Relaxed crystal structures

NiTaTe2 (Pmna), relaxed in PBE:
{"group": "Pmna", "cell": {"a": 7.976, "b": 7.855, "c": 6.282}, "sites": [["Ta", "4e", 0.2936, 0, 0], ["Ni", "4h", 0, 0.1092, 0.1444], ["Te", "4g", 0.25, 0.2982, 0.25], ["Te", "4h", 0, 0.2109, 0.7465]]}

NiHf2Te2 (R-3m), relaxed in PBE:
{"group": "R-3m", "cell": {"a": 3.881, "c": 28.792}, "sites": [["Ni", "3a", 0, 0, 0], ["Hf", "6c", 0, 0, 0.3814], ["Te", "6c", 0, 0, 0.2215]]}

NiHfTe (P4/nmm), relaxed in PBE:
{"group": "P4/nmm", "origin": 2, "cell": {"a": 3.655, "c": 9.632}, "sites": [["Ni", "2a", 0.75, 0.25, 0], ["Hf", "2c", 0.25, 0.25, 0.1985], ["Te", "2c", 0.25, 0.25, 0.6524]]}

NiTaTe (P21/m), relaxed in PBE:
{"group": "P2_1/m", "cell": {"a": 6.635, "b": 3.48, "c": 11.047, "beta": 92.27}, "sites": [["Ta", "2e", 0.8911, 0.25, 0.0943], ["Ta", "2e", 0.3658, 0.25, 0.0565], ["Ni", "2e", 0.1855, 0.75, 0.1803], ["Ni", "2e", 0.5769, 0.75, 0.1844], ["Te", "2e", 0.3928, 0.25, 0.3183], ["Te", "2e", 0.8919, 0.75, 0.3138]]}

NiNbTe2 (Pmna), relaxed in PBE:
{"group": "Pmna", "cell": {"a": 8.003, "b": 7.755, "c": 6.311}, "sites": [["Nb", "4e", 0.2937, 0, 0], ["Ni", "4h", 0, 0.1118, 0.1442], ["Te", "4g", 0.25, 0.3014, 0.25], ["Te", "4h", 0, 0.2114, 0.7482]]}

NiTa2Te2 (P2/m), relaxed in PBE:
{"group": "P2/m", "cell": {"a": 10.992, "b": 4.756, "c": 10.927, "beta": 92.88}, "sites": [["Ni", "2i", 0, 0.2498, 0], ["Ni", "2m", 0.4139, 0, 0.9079], ["Ta", "2m", 0.1871, 0, 0.9132], ["Ta", "2m", 0.1051, 0, 0.1917], ["Ta", "2n", 0.204, 0.5, 0.0699], ["Ta", "2n", 0.9312, 0.5, 0.1987], ["Te", "2m", 0.3591, 0, 0.1345], ["Te", "2m", 0.8965, 0, 0.3405], ["Te", "2n", 0.3309, 0.5, 0.8344], ["Te", "2n", 0.1651, 0.5, 0.3295]]}

NiWTe (P21/m), relaxed in PBE:
{"group": "P2_1/m", "cell": {"a": 6.688, "b": 3.347, "c": 10.799, "beta": 92.78}, "sites": [["W", "2e", 0.8768, 0.25, 0.0848], ["W", "2e", 0.3641, 0.25, 0.0478], ["Ni", "2e", 0.1728, 0.75, 0.1761], ["Ni", "2e", 0.5791, 0.75, 0.1889], ["Te", "2e", 0.3838, 0.25, 0.3151], ["Te", "2e", 0.892, 0.75, 0.3137]]}
